Relaxed crystal structures

NiGaSbS4 (P-42m), relaxed in r2SCAN+rVV10:
{"group": "P-42m", "cell": {"a": 5.227, "c": 6.028}, "sites": [["Ni", "1a", 0, 0, 0], ["Ga", "1c", 0, 0, 0.5], ["Sb", "1b", 0.5, 0.5, 0.5], ["S", "4n", 0.2262, 0.2262, 0.2418]]}

NiGaSbS4 (P3m1), relaxed in r2SCAN+rVV10:
{"group": "P3m1", "cell": {"a": 3.691, "c": 12.006}, "sites": [["Ni", "1a", 0, 0, 0.5], ["S", "1b", "1/3", "2/3", 0.5908], ["Ga", "1b", "1/3", "2/3", 0.7749], ["S", "1c", "2/3", "1/3", 0.8562], ["S", "1c", "2/3", "1/3", 0.3904], ["Sb", "1b", "1/3", "2/3", 0.2347], ["S", "1a", 0, 0, 0.1087]]}

NiGaSbS4 (Pnma), relaxed in r2SCAN+rVV10:
{"group": "Pnma", "cell": {"a": 12.736, "b": 7.62, "c": 6.066}, "sites": [["Ni", "4a", 0, 0, 0], ["Sb", "4c", 0.2583, 0.25, 1.0079], ["Ga", "4c", 0.0711, 0.25, 0.4169], ["S", "4c", 0.0686, 0.25, 0.7852], ["S", "4c", 0.4217, 0.25, 0.2905], ["S", "8d", 0.1531, 0.0218, 0.2366]]}

NiGaSbS4 (P4122), relaxed in r2SCAN+rVV10:
{"group": "P4_122", "cell": {"a": 7.393, "c": 10.277}, "sites": [["Ni", "4a", 0, 0.2466, 0], ["Sb", "4b", 0.5, 0.2377, 0], ["Ga", "4c", 0.2364, 0.2364, 0.375], ["S", "8d", -0.0092, 0.2265, 0.2344], ["S", "8d", 0.5067, 0.2262, 0.2633]]}

YNiGaS4 (P4122), relaxed in r2SCAN+rVV10:
{"group": "P4_122", "cell": {"a": 7.373, "c": 10.315}, "sites": [["Ni", "4a", 0, 0.2439, 0], ["Y", "4b", 0.5, 0.2306, 0], ["Ga", "4c", 0.2402, 0.2402, 0.375], ["S", "8d", -0.0007, 0.2236, 0.2338], ["S", "8d", 0.5115, 0.2348, 0.2616]]}

YNiGaS4 (Pnma), relaxed in r2SCAN+rVV10:
{"group": "Pnma", "cell": {"a": 13.035, "b": 7.365, "c": 6.066}, "sites": [["Ni", "4a", 0, 0, 0], ["Y", "4c", 0.2641, 0.25, 1.0102], ["Ga", "4c", 0.0749, 0.25, 0.4232], ["S", "4c", 0.0789, 0.25, 0.7906], ["S", "4c", 0.429, 0.25, 0.2835], ["S", "8d", 0.1511, 0.0067, 0.2495]]}

NiGaSbS4 (P2/m), relaxed in r2SCAN+rVV10:
{"group": "P2/m", "cell": {"a": 12.275, "b": 3.653, "c": 27.095, "beta": 88.02}, "sites": [["Ni", "1a", 0, 0, 0], ["Ni", "1d", 0.5, 0, 0], ["Ni", "2n", 0.2501, 0.5, -0.001], ["S", "2m", 0.1643, 0, 0.0427], ["S", "2n", 0.4138, 0.5, 0.0441], ["S", "2m", 0.6636, 0, 0.0447], ["S", "2n", 0.9144, 0.5, 0.0452], ["Ga", "2m", 0.1603, 0, 0.1235], ["Ga", "2n", 0.4081, 0.5, 0.1254], ["Ga", "2m", 0.6598, 0, 0.1257], ["Ga", "2n", 0.9084, 0.5, 0.1265], ["S", "2n", 0.0766, 0.5, 0.1622], ["S", "2m", 0.3229, 0, 0.1633], ["S", "2n", 0.574, 0.5, 0.1635], ["S", "2m", 0.8238, 0, 0.1651], ["Ni", "2m", 0.3846, 0, 0.3601], ["Ni", "2n", 0.8811, 0.5, 0.3631], ["S", "2m", 0.3157, 0, 0.444], ["S", "2n", 0.8124, 0.5, 0.4471], ["S", "2m", 0.4582, 0, 0.2772], ["S", "2n", 0.9457, 0.5, 0.2794], ["S", "2n", 0.5133, 0.5, 0.3783], ["S", "2m", 0.0122, 0, 0.3786], ["S", "2n", 0.2543, 0.5, 0.3433], ["S", "2m", 0.7529, 0, 0.3472], ["Sb", "2n", 0.1764, 0.5, 0.4286], ["Sb", "2m", 0.6725, 0, 0.4319], ["Sb", "2n", 0.5955, 0.5, 0.2943], ["Sb", "2m", 0.0853, 0, 0.2933]]}

NiGaSbS4 (Pmc21), relaxed in r2SCAN+rVV10:
{"group": "Pmc2_1", "cell": {"a": 3.551, "b": 14.649, "c": 5.969}, "sites": [["Ga", "2b", 0.5, 0.0721, 0], ["S", "2b", 0.5, 0.0723, 0.3758], ["S", "2a", 0, 0.1585, 0.8755], ["Ni", "2b", 0.5, 0.2036, 0.5785], ["S", "2a", 0, 0.2842, 0.4491], ["S", "2b", 0.5, 0.3675, 0.9259], ["Sb", "2a", 0, 0.4126, 0.1876]]}

NiGaSbS4 (Pmc21), relaxed in r2SCAN+rVV10:
{"group": "Pmc2_1", "cell": {"a": 3.557, "b": 14.318, "c": 6.007}, "sites": [["Ga", "2b", 0.5, 0.0716, 0], ["S", "2b", 0.5, 0.0758, 0.374], ["S", "2a", 0, 0.1581, 0.8699], ["Ni", "2b", 0.5, 0.2128, 0.5814], ["S", "2a", 0, 0.2832, 0.3786], ["S", "2b", 0.5, 0.3557, 0.8512], ["Sb", "2a", 0, 0.42, 0.6088]]}

NiGaSbS4 (Pm), relaxed in r2SCAN+rVV10:
{"group": "Pm", "cell": {"a": 12.287, "b": 3.656, "c": 26.777, "beta": 85.16}, "sites": [["Ni", "1a", 0, 0, 0], ["Ni", "1b", 0.2536, 0.5, 0.0002], ["Ni", "1a", 0.5005, 0, 0.0007], ["Ni", "1b", 0.7537, 0.5, 0.0003], ["S", "1a", 0.1607, 0, 0.0438], ["S", "1b", 0.4111, 0.5, 0.0459], ["S", "1a", 0.6614, 0, 0.0449], ["S", "1b", 0.911, 0.5, 0.0457], ["Ga", "1a", 0.1485, 0, 0.1258], ["Ga", "1b", 0.3959, 0.5, 0.1283], ["Ga", "1a", 0.6482, 0, 0.1272], ["Ga", "1b", 0.8963, 0.5, 0.1282], ["S", "1b", 0.0601, 0.5, 0.1648], ["S", "1a", 0.3063, 0, 0.1666], ["S", "1b", 0.5586, 0.5, 0.1659], ["S", "1a", 0.8076, 0, 0.1673], ["S", "1a", 0.8427, 0, 0.9552], ["S", "1b", 0.0925, 0.5, 0.955], ["S", "1a", 0.3432, 0, 0.9561], ["S", "1b", 0.5929, 0.5, 0.9557], ["Ga", "1a", 0.8578, 0, 0.8728], ["Ga", "1b", 0.106, 0.5, 0.8727], ["Ga", "1a", 0.3573, 0, 0.874], ["Ga", "1b", 0.6057, 0.5, 0.8733], ["S", "1b", 0.9455, 0.5, 0.8332], ["S", "1a", 0.1973, 0, 0.8348], ["S", "1b", 0.4445, 0.5, 0.8349], ["S", "1a", 0.6956, 0, 0.8348], ["Ni", "1a", 0.3469, 0, 0.3659], ["Ni", "1b", 0.8435, 0.5, 0.3681], ["S", "1a", 0.2687, 0, 0.4504], ["S", "1b", 0.7649, 0.5, 0.4522], ["S", "1a", 0.4296, 0, 0.2818], ["S", "1b", 0.9184, 0.5, 0.2836], ["S", "1b", 0.4745, 0.5, 0.3842], ["S", "1a", 0.9734, 0, 0.3846], ["S", "1b", 0.2187, 0.5, 0.3485], ["S", "1a", 0.7169, 0, 0.3514], ["Sb", "1b", 0.1306, 0.5, 0.4349], ["Sb", "1a", 0.6259, 0, 0.4371], ["Sb", "1b", 0.5653, 0.5, 0.2987], ["Sb", "1a", 0.0562, 0, 0.298], ["Ni", "1b", 0.5565, 0.5, 0.6337], ["Ni", "1a", 0.0545, 0, 0.6314], ["S", "1b", 0.5072, 0.5, 0.5476], ["S", "1a", 0.0056, 0, 0.5451], ["S", "1b", 0.6078, 0.5, 0.7182], ["S", "1a", 0.0979, 0, 0.7165], ["S", "1a", 0.689, 0, 0.6158], ["S", "1b", 0.1886, 0.5, 0.6155], ["S", "1a", 0.423, 0, 0.6522], ["S", "1b", 0.9234, 0.5, 0.6495], ["Sb", "1a", 0.3645, 0, 0.5665], ["Sb", "1b", 0.8626, 0.5, 0.5643], ["Sb", "1a", 0.7491, 0, 0.7012], ["Sb", "1b", 0.2406, 0.5, 0.7021]]}

NiGaSbS4 (R-3m), relaxed in r2SCAN+rVV10:
{"group": "R-3m", "cell": {"a": 3.689, "c": 72.428}, "sites": [["Ni", "6c", 0, 0, 0.0812], ["Ga", "6c", 0, 0, 0.2978], ["Sb", "6c", 0, 0, 0.2082], ["S", "6c", 0, 0, 0.1459], ["S", "6c", 0, 0, 0.2675], ["S", "6c", 0, 0, 0.3552], ["S", "6c", 0, 0, 0.4324]]}

NiSb2S4 (R-3m), relaxed in r2SCAN+rVV10:
{"group": "R-3m", "cell": {"a": 3.766, "c": 35.964}, "sites": [["Ni", "3a", 0, 0, 0], ["Sb", "6c", 0, 0, 0.4186], ["S", "6c", 0, 0, 0.2997], ["S", "6c", 0, 0, 0.1261]]}

NiGaSbS4 (Pbca), relaxed in r2SCAN+rVV10:
{"group": "Pbca", "cell": {"a": 5.909, "b": 16.799, "c": 10.896}, "sites": [["Ni", "8c", 0.0638, 0.2501, 0.1397], ["Ga", "8c", 0.0082, 0.108, 0.3368], ["Sb", "8c", 0.1627, 0.0817, 0.8689], ["S", "8c", 0.0772, 0.0247, 0.6378], ["S", "8c", 0.1114, 0.6275, 0.3592], ["S", "8c", 0.1613, 0.6913, 0.0242], ["S", "8c", 0.1611, 0.6868, 0.7279]]}
